Relaxed structures from a DFT study of W on Si's site paired with one Si vacancy in W5Si3 (I4/mcm)

They can include metastable forms and reference structures, such as a clean host or a free molecule. Learned potentials proposed many of the starting structures, and made any amorphous part.

A periodic cell (Si46W81), relaxed in r2SCAN:
127
Lattice="9.6182 -9.6182 0 -9.6182 -9.6182 0 9.6182 0 -9.881" pbc="T T T"
W 12.279 -15.144 -9.876
W 13.709 -12.276 -9.873
W 8.892 -11.774 -9.871
Si 6.425 -11.229 -9.871
W 11.777 -10.354 -9.879
W 17.083 -8.884 -9.879
Si 12.813 -8.004 -9.873
W 10.353 -7.463 -9.859
W 6.958 -4.081 -9.865
Si 11.228 -3.196 -9.867
Si 8.001 -16.045 -9.823
Si 0.008 -9.618 -8.652
W 4.803 -9.618 -8.653
Si 4.809 -4.81 -8.676
W 9.606 -4.823 -8.655
Si 4.804 -14.416 -8.632
W 9.615 -14.425 -8.637
Si 9.618 -9.618 -8.648
W 14.459 -9.592 -8.637
W 13.705 -6.955 -7.453
W 7.464 -0.724 -7.451
W 8.931 -17.1 -7.388
W 6.934 -15.095 -7.391
W 2.656 -13.716 -7.42
W 12.285 -13.7 -7.414
Si 8.004 -12.8 -7.388
W 5.523 -12.271 -7.416
W 0.728 -11.775 -7.412
W 10.353 -11.764 -7.421
Si 3.193 -11.242 -7.379
Si 12.819 -11.226 -7.439
W 7.465 -10.343 -7.407
W 2.164 -8.893 -7.421
W 11.772 -8.884 -7.41
Si 6.422 -8.006 -7.43
W 8.884 -7.463 -7.424
W 4.09 -6.96 -7.412
Si 1.623 -6.421 -7.423
Si 11.234 -6.424 -7.39
W 6.961 -5.537 -7.417
Si 8.003 -3.195 -7.425
W 5.533 -2.658 -7.412
Si 6.456 -17.579 -7.266
W 9.629 -14.421 -6.175
Si 0.013 -9.644 -6.184
W 4.815 -9.617 -6.18
Si 9.619 -9.613 -6.179
W 14.42 -9.614 -6.176
Si 4.812 -4.811 -6.184
W 9.617 -4.811 -6.181
Si 4.785 -14.416 -6.098
Si 11.24 -12.805 -4.95
Si 7.999 -6.429 -4.95
Si 6.408 -1.657 -4.953
W 5.361 -16.572 -4.916
W 7.871 -16.129 -4.935
W 2.677 -15.14 -4.902
W 6.909 -13.649 -4.912
Si 1.623 -12.824 -4.928
W 4.106 -12.299 -4.906
W -0.742 -11.785 -4.945
W 8.898 -11.77 -4.936
Si 6.418 -11.223 -4.927
W 2.157 -10.361 -4.936
W 11.769 -10.347 -4.945
W -2.158 -9.029 -4.936
W 7.471 -8.887 -4.944
Si 3.204 -8.009 -4.947
Si 12.767 -8.015 -4.92
W 0.772 -7.504 -4.94
W 10.333 -7.451 -4.937
W 5.53 -6.961 -4.943
W 2.66 -5.525 -4.942
W 6.967 -4.108 -4.942
W 4.086 -2.661 -4.941
W -0.011 -14.435 -3.704
W -4.802 -9.622 -3.706
Si 0.011 -9.646 -3.698
W 4.812 -9.611 -3.703
Si 9.618 -9.613 -3.705
W 0.014 -4.793 -3.712
Si 4.813 -4.811 -3.706
Si -3.164 -7.947 -2.594
W 2.157 -18.504 -2.472
W 4.101 -16.557 -2.475
Si 1.624 -16.042 -2.483
W 2.675 -13.733 -2.504
Si -1.616 -12.813 -2.464
Si 7.996 -12.794 -2.483
W -4.085 -12.273 -2.469
W 5.503 -12.298 -2.51
W 0.73 -11.785 -2.472
Si 3.195 -11.25 -2.49
W 7.457 -10.342 -2.476
W 2.161 -8.899 -2.469
Si 6.421 -8.003 -2.458
W -0.689 -7.483 -2.49
W 8.885 -7.467 -2.465
W 4.089 -6.962 -2.472
Si 1.621 -6.421 -2.471
W -2.683 -5.456 -2.503
W 6.962 -5.535 -2.465
W 2.667 -4.08 -2.468
W 0.733 -2.143 -2.467
Si 3.2 -1.607 -2.453
W -2.151 -10.343 -2.432
Si 4.806 -14.418 -1.335
W -0.009 -14.442 -1.23
W -4.78 -9.591 -1.245
Si 0.01 -9.623 -1.231
W 4.804 -9.62 -1.229
Si 9.616 -9.618 -1.235
W -0.005 -4.805 -1.249
Si 4.809 -4.81 -1.231
Si -1.624 -6.425 -0.074
W 0.741 -17.081 -0.024
W -2.657 -13.695 -0.021
Si 1.618 -12.818 -0.031
W -5.536 -12.27 -0.01
Si 6.422 -11.236 -0.028
W -7.46 -10.35 -0.002
W -2.151 -8.881 -0.002
Si -6.421 -7.997 -0.027
W -4.087 -6.954 -0.001
W 5.538 -6.957 -0.005
W 2.655 -5.533 -0.012
W -0.733 -2.151 -0.01

A periodic cell (Si46W81), relaxed in r2SCAN:
127
Lattice="9.6182 -9.6182 0 -9.6182 -9.6182 0 9.6182 0 -9.881" pbc="T T T"
W 12.275 -15.148 -9.879
W 6.938 -13.717 -9.865
W 4.104 -12.294 -9.852
W 13.703 -12.267 -9.876
W 8.885 -11.774 -9.877
Si 6.421 -11.244 -9.871
W 11.774 -10.348 -9.879
W 17.082 -8.878 -9.879
Si 12.816 -7.99 -9.871
W 10.36 -7.455 -9.861
W 6.963 -4.077 -9.864
Si 11.243 -3.2 -9.864
Si 7.986 -16.04 -9.829
W 15.129 -6.934 -9.844
W 12.301 -5.507 -9.849
Si 0.01 -9.62 -8.654
W 4.811 -9.612 -8.654
W 9.602 -4.818 -8.655
W 9.618 -14.431 -8.639
Si 9.619 -9.616 -8.65
W 14.453 -9.596 -8.638
Si 4.809 -4.808 -8.649
W 13.725 -6.929 -7.476
W 8.933 -17.093 -7.4
W 6.928 -15.074 -7.428
W 2.67 -13.732 -7.446
W 12.284 -13.699 -7.417
Si 8 -12.797 -7.432
W 5.513 -12.29 -7.447
W 0.729 -11.781 -7.42
W 10.352 -11.758 -7.414
Si 3.196 -11.251 -7.427
Si 12.819 -11.224 -7.42
W 7.459 -10.344 -7.418
W 2.162 -8.897 -7.412
W 11.778 -8.883 -7.421
Si 6.423 -8.004 -7.412
W 8.885 -7.465 -7.416
W 4.092 -6.961 -7.411
Si 1.625 -6.419 -7.407
Si 11.243 -6.424 -7.432
W 6.961 -5.535 -7.417
Si 8.003 -3.195 -7.409
W 5.533 -2.653 -7.414
W 7.469 -0.727 -7.446
Si 6.455 -17.568 -7.324
Si 4.788 -14.415 -6.288
W 9.631 -14.404 -6.174
Si 0.011 -9.644 -6.186
W 4.806 -9.618 -6.181
Si 9.618 -9.613 -6.179
W 14.438 -9.612 -6.177
Si 4.812 -4.809 -6.171
W 9.612 -4.821 -6.18
W 7.89 -16.134 -4.966
Si 1.614 -12.82 -4.97
Si 6.419 -11.219 -4.965
W -2.154 -9.03 -4.95
Si 12.77 -8.016 -4.971
W 5.385 -16.578 -4.944
W 2.649 -15.159 -4.941
W 6.924 -13.646 -4.939
W 4.088 -12.278 -4.943
W -0.745 -11.787 -4.935
W 8.896 -11.764 -4.948
W 2.15 -10.356 -4.948
W 11.773 -10.345 -4.937
W 7.465 -8.887 -4.936
Si 3.207 -8.007 -4.931
W 0.776 -7.498 -4.941
W 10.33 -7.458 -4.948
W 5.533 -6.958 -4.943
Si 8 -6.429 -4.929
W 2.662 -5.523 -4.944
W 6.965 -4.107 -4.942
Si 1.624 -3.184 -4.928
W 4.088 -2.658 -4.945
Si 6.409 -1.656 -4.926
W -0.006 -14.427 -3.704
Si 4.784 -14.414 -3.725
W -4.813 -9.615 -3.706
Si 0.012 -9.643 -3.7
W 4.817 -9.612 -3.704
Si 9.619 -9.613 -3.706
W 0.016 -4.799 -3.71
Si 4.812 -4.808 -3.678
Si -3.16 -7.969 -2.592
W 2.158 -18.507 -2.478
Si 1.612 -16.044 -2.482
W 2.653 -13.706 -2.467
Si 8.008 -12.799 -2.482
W -4.09 -12.278 -2.47
W 5.528 -12.266 -2.47
W 0.725 -11.778 -2.475
Si 3.192 -11.231 -2.491
W 7.464 -10.341 -2.479
W 2.162 -8.887 -2.465
W -0.685 -7.48 -2.5
W 8.882 -7.463 -2.461
W 4.097 -6.955 -2.474
W -2.677 -5.486 -2.494
W 6.957 -5.531 -2.467
W 2.672 -4.086 -2.47
W 0.738 -2.144 -2.464
W 4.086 -16.575 -2.437
Si -1.622 -12.816 -2.441
W -2.152 -10.349 -2.434
Si 6.421 -7.998 -2.434
Si 1.631 -6.418 -2.443
Si 3.204 -1.614 -2.426
W -0.009 -14.439 -1.232
Si 4.807 -14.416 -1.237
W -4.779 -9.592 -1.246
Si 0.009 -9.618 -1.232
W 4.805 -9.616 -1.231
Si 9.619 -9.617 -1.236
W -0.003 -4.807 -1.248
Si 4.809 -4.809 -1.128
Si -1.617 -6.426 -0.056
W 0.737 -17.083 -0.024
Si 1.611 -12.813 -0.008
Si 6.426 -11.228 -0.007
W -7.454 -10.353 -0.004
W -2.148 -8.884 -0.001
Si -6.422 -8.003 -0.007
W -4.082 -6.957 0.001
W -0.726 -2.15 -0.009

A periodic cell (Si46W81), relaxed in r2SCAN:
127
Lattice="9.6182 -9.6182 0 -9.6182 -9.6182 0 9.6182 0 -9.881" pbc="T T T"
W 13.694 -12.278 -9.87
W 11.767 -10.35 -9.87
W 10.344 -7.463 -9.87
W 6.963 -4.082 -9.87
Si 7.969 -16.075 -9.761
Si 16.028 -11.236 -9.838
W 17.09 -8.931 -9.849
Si 12.808 -8.017 -9.838
W 15.114 -6.955 -9.849
W 4.816 -9.611 -8.764
Si 4.794 -14.395 -8.663
Si 0.032 -9.633 -8.663
W 9.602 -4.825 -8.655
W 9.615 -14.43 -8.643
Si 9.617 -9.613 -8.649
Si 4.814 -4.809 -8.649
W 14.405 -9.639 -8.539
Si 3.203 -11.223 -7.457
Si 6.423 -8.004 -7.465
W 9.047 -17.085 -7.408
W 6.96 -14.998 -7.408
W 2.645 -13.704 -7.417
W 12.283 -13.7 -7.42
Si 8.019 -12.76 -7.419
W 5.541 -12.249 -7.432
W 0.723 -11.782 -7.417
W 10.345 -11.761 -7.42
W 7.457 -10.314 -7.424
W 2.178 -8.886 -7.432
W 11.767 -8.881 -7.409
W 8.889 -7.461 -7.41
W 4.113 -6.969 -7.424
W 13.637 -6.926 -7.447
Si 1.666 -6.407 -7.419
Si 11.21 -6.417 -7.392
W 6.965 -5.537 -7.41
Si 8.01 -3.216 -7.392
W 5.546 -2.66 -7.41
W 7.501 -0.79 -7.448
W 6.519 -17.526 -7.342
Si 12.818 -11.227 -7.344
Si 4.771 -14.383 -6.189
W 9.63 -14.414 -6.182
Si 0.044 -9.656 -6.189
W 4.819 -9.608 -6.222
Si 9.606 -9.606 -6.181
Si 4.82 -4.821 -6.182
W 9.611 -4.815 -6.171
W 14.428 -9.616 -5.987
W 5.354 -16.525 -4.973
W 7.89 -16.154 -4.977
Si 1.612 -12.815 -4.952
W 4.084 -12.259 -4.951
W 2.167 -10.343 -4.951
W 11.751 -10.342 -4.962
W -2.098 -9.072 -4.973
W 4.084 -2.676 -4.962
W 2.639 -15.192 -4.937
W 6.927 -13.652 -4.927
W -0.766 -11.788 -4.937
W 8.899 -11.764 -4.938
Si 6.419 -11.21 -4.949
W 7.458 -8.883 -4.946
Si 3.216 -8.008 -4.95
W 0.775 -7.5 -4.927
W 10.36 -7.468 -4.933
W 5.543 -6.968 -4.946
Si 8.006 -6.421 -4.942
W 2.662 -5.528 -4.938
W 6.958 -4.066 -4.933
Si 1.615 -3.194 -4.93
Si 3.232 -17.728 -4.67
Si -3.302 -11.194 -4.67
W -0.005 -14.431 -3.693
Si 4.771 -14.396 -3.696
Si 0.031 -9.655 -3.696
W 4.821 -9.605 -3.704
Si 9.6 -9.616 -3.705
W 0.013 -4.795 -3.72
Si 4.81 -4.826 -3.705
Si -3.237 -8.045 -2.859
Si 3.276 -1.532 -2.71
Si 1.615 -16.045 -2.475
W 2.648 -13.703 -2.464
Si -1.618 -12.811 -2.475
Si 8.007 -12.812 -2.47
W 5.534 -12.262 -2.459
W 0.723 -11.778 -2.464
Si 3.201 -11.226 -2.477
W 7.455 -10.352 -2.481
W 2.164 -8.893 -2.459
W -0.716 -7.496 -2.503
W 8.882 -7.468 -2.477
W 4.074 -6.972 -2.481
Si 1.615 -6.419 -2.47
W -2.688 -5.525 -2.503
W 6.959 -5.544 -2.477
W 2.67 -4.045 -2.476
W 0.763 -2.138 -2.476
W 2.139 -18.535 -2.443
W 4.112 -16.601 -2.421
W -4.109 -12.288 -2.443
W -2.175 -10.315 -2.421
Si 6.419 -8.008 -2.421
W -4.78 -9.589 -1.439
W -0.004 -4.813 -1.256
W -0.029 -14.456 -1.224
Si 4.81 -14.417 -1.232
Si 0.009 -9.616 -1.232
W 4.811 -9.616 -1.187
Si 9.606 -9.63 -1.237
Si 4.796 -4.82 -1.237
W 0.732 -17.082 -0.051
W -2.656 -13.694 -0.051
Si -3.207 -11.218 -0.052
Si -6.41 -8.015 -0.052
Si -1.614 -6.422 -0.082
W 2.658 -15.156 -0.005
Si 1.608 -12.819 -0.01
W -5.558 -12.269 -0.01
W -0.73 -11.769 -0.005
W -7.461 -10.367 -0.01
W -2.15 -8.871 -0.002
W -4.063 -6.958 -0.002
W 2.645 -5.534 -0.013
Si 1.601 -3.207 -0.017
W -0.726 -2.163 -0.013

A periodic cell (Si46W81), relaxed in r2SCAN:
127
Lattice="9.6182 -9.6182 0 -9.6182 -9.6182 0 9.6182 0 -9.881" pbc="T T T"
W 12.272 -15.159 -9.876
W 13.701 -12.271 -9.874
W 8.895 -11.769 -9.88
Si 6.426 -11.233 -9.871
W 2.155 -10.348 -9.88
Si 12.82 -8.008 -9.868
W 10.357 -7.464 -9.863
W 5.546 -6.957 -9.864
W 6.963 -4.077 -9.862
Si 11.231 -3.2 -9.879
Si 8.004 -16.047 -9.838
Si 4.8 -14.425 -8.657
Si 0.006 -9.618 -8.654
W 4.809 -9.617 -8.657
W 9.617 -4.828 -8.654
W 9.609 -14.429 -8.636
Si 9.629 -9.61 -8.645
W 14.457 -9.597 -8.634
Si 4.806 -4.81 -8.647
W 8.933 -17.1 -7.387
W 6.938 -15.101 -7.396
W 2.655 -13.714 -7.415
W 12.277 -13.698 -7.412
Si 8.005 -12.796 -7.409
W 5.528 -12.268 -7.417
W 0.722 -11.779 -7.415
W 10.346 -11.758 -7.421
Si 3.193 -11.236 -7.404
Si 12.819 -11.233 -7.432
W 7.472 -10.336 -7.413
W 2.159 -8.894 -7.413
W 11.796 -8.9 -7.395
Si 6.425 -8.006 -7.417
W 8.897 -7.466 -7.413
W 4.084 -6.963 -7.409
W 13.71 -6.975 -7.445
Si 1.619 -6.419 -7.414
Si 11.243 -6.438 -7.363
W 6.965 -5.54 -7.413
Si 8 -3.196 -7.431
W 5.532 -2.654 -7.413
W 7.455 -0.723 -7.445
Si 6.458 -17.586 -7.287
Si 4.781 -14.438 -6.184
W 9.622 -14.417 -6.17
Si 0.01 -9.648 -6.186
W 4.813 -9.614 -6.181
Si 9.644 -9.604 -6.173
W 14.371 -9.565 -6.162
Si 4.809 -4.813 -6.179
W 9.607 -4.805 -6.183
W 5.284 -16.663 -4.943
W 7.835 -16.143 -4.943
W 2.626 -15.194 -4.943
W 6.917 -13.637 -4.943
Si 1.616 -12.829 -4.943
Si 11.234 -12.776 -4.943
W 4.083 -12.284 -4.943
W -0.759 -11.788 -4.943
W 8.908 -11.749 -4.943
Si 6.424 -11.212 -4.943
W 2.148 -10.354 -4.943
W 11.832 -10.277 -4.943
W -2.145 -9.036 -4.943
W 7.485 -8.888 -4.943
Si 3.203 -8.005 -4.943
W 0.754 -7.498 -4.943
W 10.372 -7.438 -4.943
W 5.542 -6.961 -4.943
Si 8.016 -6.432 -4.943
W 2.647 -5.521 -4.943
W 6.964 -4.092 -4.943
W 4.079 -2.665 -4.943
Si 6.372 -1.63 -4.943
W -0.011 -14.424 -3.703
Si 4.781 -14.438 -3.702
W -4.865 -9.565 -3.724
Si 0.01 -9.648 -3.7
W 4.813 -9.614 -3.706
Si 9.643 -9.604 -3.713
W 0.004 -4.798 -3.716
Si 4.809 -4.813 -3.707
Si -3.16 -7.968 -2.599
W 2.178 -18.519 -2.491
Si 1.625 -16.056 -2.523
W 2.655 -13.714 -2.471
Si -1.618 -12.814 -2.456
Si 8.005 -12.795 -2.477
W -4.087 -12.272 -2.473
W 5.528 -12.268 -2.47
W 0.722 -11.779 -2.472
Si 3.193 -11.236 -2.482
W 7.472 -10.336 -2.474
W 2.159 -8.893 -2.474
Si 6.425 -8.006 -2.47
W -0.685 -7.482 -2.499
W 8.897 -7.466 -2.473
W 4.084 -6.963 -2.477
Si 1.619 -6.419 -2.472
W -2.68 -5.483 -2.49
W 6.965 -5.54 -2.473
W 2.659 -4.08 -2.474
W 0.728 -2.14 -2.466
Si 3.201 -1.615 -2.454
W 4.092 -16.593 -2.441
W -2.163 -10.341 -2.441
W -4.779 -9.597 -1.252
W -0.001 -14.446 -1.232
Si 4.8 -14.425 -1.23
Si 0.006 -9.618 -1.232
W 4.809 -9.617 -1.229
Si 9.629 -9.61 -1.242
W -0.009 -4.811 -1.25
Si 4.806 -4.81 -1.239
W 0.739 -17.083 -0.023
W -2.656 -13.695 -0.024
Si 1.613 -12.819 -0.007
W -5.536 -12.271 -0.012
Si 6.426 -11.233 -0.015
W 2.155 -10.348 -0.006
W -2.149 -8.889 -0.002
W 7.469 -8.889 -0.003
Si -6.416 -8.008 -0.018
W 5.546 -6.957 -0.022
Si -1.615 -6.428 -0.048
W 2.654 -5.54 -0.011
W -0.723 -2.151 -0.006

A periodic cell (Si46W81), relaxed in r2SCAN:
127
Lattice="9.6182 -9.6182 0 -9.6182 -9.6182 0 9.6182 0 -9.881" pbc="T T T"
W 12.285 -15.175 -9.877
W 6.945 -13.7 -9.855
W 13.7 -12.268 -9.869
W 11.784 -10.341 -9.878
Si 3.21 -8.015 -9.865
W 5.545 -6.962 -9.871
Si 8.008 -16.043 -9.767
Si 11.223 -12.832 -9.812
W 8.9 -11.753 -9.826
Si 6.44 -11.243 -9.813
Si 4.758 -14.42 -8.675
Si 0.017 -9.633 -8.662
Si 9.625 -9.578 -8.66
Si 4.823 -4.812 -8.65
W 9.605 -4.81 -8.704
W 4.818 -9.623 -8.647
W 14.457 -9.592 -8.648
W 9.632 -14.465 -8.431
W 13.692 -6.959 -7.456
W 8.963 -17.124 -7.433
W 6.853 -15.157 -7.434
W 2.631 -13.698 -7.426
W 12.287 -13.72 -7.431
W 5.438 -12.281 -7.409
W 0.709 -11.784 -7.429
W 10.41 -11.713 -7.443
Si 3.167 -11.227 -7.408
Si 12.845 -11.212 -7.414
W 7.484 -10.246 -7.403
W 2.161 -8.878 -7.413
W 11.771 -8.882 -7.421
Si 6.416 -7.977 -7.418
W 8.884 -7.448 -7.422
W 4.07 -6.958 -7.408
Si 11.218 -6.413 -7.428
W 6.974 -5.521 -7.427
Si 8.007 -3.198 -7.419
W 5.541 -2.658 -7.414
W 7.476 -0.73 -7.447
Si 6.453 -17.61 -7.323
W 7.982 -12.796 -7.216
Si 1.573 -6.367 -7.153
Si 4.741 -14.426 -6.177
Si 0.018 -9.653 -6.183
W 4.82 -9.624 -6.179
Si 9.636 -9.581 -6.17
W 14.438 -9.61 -6.175
Si 4.833 -4.808 -6.177
W 9.611 -4.808 -6.177
Si 11.191 -12.867 -5.2
W 7.982 -16.056 -5.137
Si 6.453 -11.242 -5.03
W -2.134 -8.988 -4.95
W 5.438 -16.571 -4.945
W 2.631 -15.154 -4.928
W 6.853 -13.695 -4.92
Si 1.6 -12.82 -4.925
W 4.074 -12.275 -4.897
W -0.734 -11.786 -4.932
W 8.963 -11.728 -4.92
W 2.153 -10.352 -4.932
W 11.78 -10.356 -4.94
W 7.476 -8.886 -4.907
Si 3.227 -8.022 -4.94
Si 12.785 -8.007 -4.946
W 0.792 -7.521 -4.91
W 10.327 -7.45 -4.924
W 5.541 -6.958 -4.94
Si 8.007 -6.418 -4.935
W 2.67 -5.514 -4.923
W 6.974 -4.095 -4.927
W 4.07 -2.658 -4.946
Si 6.416 -1.639 -4.936
W 0.014 -4.769 -3.922
Si 4.758 -14.432 -3.679
Si 0.007 -9.656 -3.693
W -4.8 -9.61 -3.706
W 4.839 -9.642 -3.705
Si 9.635 -9.601 -3.691
Si 4.823 -4.804 -3.703
W -0.013 -14.424 -3.65
Si 8.008 -12.809 -2.587
W 2.162 -18.502 -2.463
W -4.073 -12.272 -2.482
W 5.526 -12.266 -2.452
W 0.721 -11.786 -2.454
Si 3.187 -11.237 -2.465
W 7.468 -10.342 -2.462
W 2.166 -8.893 -2.475
Si -3.178 -7.991 -2.541
Si 6.425 -8.001 -2.459
W -0.718 -7.481 -2.528
W 4.082 -6.966 -2.484
Si 1.605 -6.402 -2.541
W -2.674 -5.534 -2.498
W 6.974 -5.537 -2.462
W 2.667 -4.058 -2.476
Si 3.21 -1.601 -2.488
W 4.082 -16.584 -2.434
Si 1.603 -16.031 -2.42
W 2.641 -13.708 -2.435
Si -1.612 -12.815 -2.378
W -2.147 -10.348 -2.449
W 8.891 -7.455 -2.447
W 0.755 -2.143 -2.45
W -0.016 -4.801 -1.371
Si 4.81 -14.423 -1.226
W -4.776 -9.617 -1.236
Si 0.012 -9.617 -1.236
W 4.805 -9.617 -1.236
Si 9.622 -9.617 -1.236
Si 4.81 -4.81 -1.246
W -0.016 -14.433 -1.101
Si -1.611 -6.418 -0.095
Si 1.603 -3.203 -0.053
W 0.755 -17.091 -0.023
W -5.537 -12.268 -0.039
Si 6.424 -11.233 -0.014
W -7.456 -10.35 -0.009
W -2.147 -8.886 -0.024
W 7.467 -8.891 -0.01
Si 3.187 -7.997 -0.008
W 0.721 -7.447 -0.018
W 5.526 -6.968 -0.02
W 2.641 -5.525 -0.037
W -2.645 -4.078 -0.01
W -0.727 -2.16 -0.026

A periodic cell (Si46W81), relaxed in r2SCAN:
127
Lattice="9.6182 -9.6182 0 -9.6182 -9.6182 0 9.6182 0 -9.881" pbc="T T T"
W 12.274 -15.149 -9.878
W 13.69 -12.273 -9.858
Si 6.417 -11.223 -9.864
W 11.773 -10.342 -9.875
W 17.089 -8.881 -9.869
Si 12.809 -7.999 -9.866
W 10.345 -7.463 -9.866
W 5.536 -6.958 -9.877
W 6.964 -4.066 -9.86
Si 7.995 -16.039 -9.829
Si 4.812 -14.411 -8.654
W 9.611 -4.821 -8.653
W 9.601 -14.418 -8.634
Si 0.01 -9.618 -8.65
W 4.802 -9.612 -8.646
Si 9.605 -9.623 -8.647
W 14.451 -9.592 -8.642
Si 4.811 -4.812 -8.646
W 8.936 -17.096 -7.383
W 6.938 -15.089 -7.385
W 2.653 -13.707 -7.419
W 12.283 -13.699 -7.413
W 5.507 -12.249 -7.42
W 0.718 -11.777 -7.411
W 10.341 -11.76 -7.418
Si 3.182 -11.236 -7.416
Si 12.816 -11.225 -7.421
W 7.442 -10.327 -7.397
W 2.173 -8.904 -7.408
W 11.765 -8.893 -7.412
Si 6.422 -7.998 -7.428
W 8.887 -7.47 -7.422
W 4.091 -6.974 -7.404
W 13.698 -6.953 -7.446
Si 1.627 -6.423 -7.43
Si 11.229 -6.429 -7.408
W 6.964 -5.538 -7.412
Si 8.001 -3.197 -7.419
W 5.536 -2.652 -7.411
W 7.465 -0.724 -7.442
Si 6.455 -17.578 -7.305
Si 7.993 -12.782 -7.349
Si 4.79 -14.391 -6.18
W 9.651 -14.42 -6.173
W 4.89 -9.7 -6.163
Si 0.009 -9.64 -6.184
Si 9.591 -9.625 -6.173
W 14.428 -9.61 -6.178
Si 4.812 -4.81 -6.178
W 9.611 -4.814 -6.179
W 5.385 -16.57 -4.942
W 7.897 -16.102 -4.942
W 2.647 -15.153 -4.942
W 6.922 -13.556 -4.942
Si 1.634 -12.82 -4.942
W 4.158 -12.201 -4.942
W -0.735 -11.786 -4.942
W 8.909 -11.806 -4.942
W 2.148 -10.356 -4.942
W 11.759 -10.343 -4.942
W -2.154 -9.013 -4.942
W 7.399 -8.949 -4.942
Si 3.247 -8.051 -4.942
Si 12.763 -8.014 -4.942
W 0.792 -7.51 -4.942
W 10.315 -7.476 -4.942
W 5.539 -6.963 -4.942
Si 8.002 -6.454 -4.942
W 2.667 -5.538 -4.942
W 6.967 -4.109 -4.942
Si 1.634 -3.182 -4.942
W 4.088 -2.654 -4.942
Si 6.413 -1.649 -4.942
W -0.008 -14.433 -3.705
Si 4.79 -14.391 -3.704
W 4.89 -9.7 -3.721
W -4.808 -9.61 -3.706
Si 0.009 -9.64 -3.7
Si 9.591 -9.625 -3.711
W 0.033 -4.802 -3.71
Si 4.812 -4.81 -3.706
Si -3.163 -7.96 -2.579
W 2.147 -18.512 -2.472
Si 1.61 -16.047 -2.476
W 2.653 -13.707 -2.465
Si -1.617 -12.815 -2.464
Si 7.993 -12.782 -2.535
W -4.082 -12.271 -2.473
W 5.507 -12.249 -2.465
W 0.718 -11.777 -2.473
Si 3.182 -11.236 -2.468
W 7.441 -10.327 -2.487
W 2.173 -8.904 -2.476
Si 6.422 -7.998 -2.455
W -0.682 -7.478 -2.501
W 8.887 -7.47 -2.461
W 4.091 -6.974 -2.48
Si 1.627 -6.423 -2.454
W -2.68 -5.47 -2.498
W 6.964 -5.538 -2.472
W 2.665 -4.081 -2.471
W 0.723 -2.142 -2.466
Si 3.198 -1.607 -2.462
W 4.08 -16.572 -2.438
W -2.153 -10.342 -2.442
W -0.007 -14.439 -1.231
Si 4.812 -14.411 -1.23
W -4.785 -9.592 -1.242
Si 0.01 -9.618 -1.234
W 4.802 -9.613 -1.238
Si 9.605 -9.623 -1.237
W -0.017 -4.8 -1.25
Si 4.811 -4.812 -1.238
Si -1.623 -6.421 -0.055
W 0.727 -17.081 -0.017
W -2.654 -13.684 -0.024
Si 1.605 -12.812 0.001
W -5.546 -12.273 -0.026
W -0.733 -11.769 0.001
Si 6.417 -11.223 -0.02
W -7.463 -10.342 -0.009
W -2.148 -8.881 -0.015
Si -6.427 -7.999 -0.018
W 5.536 -6.958 -0.006
W 2.656 -5.53 -0.006
Si 1.605 -3.194 -0.003
W -0.733 -2.151 -0.003
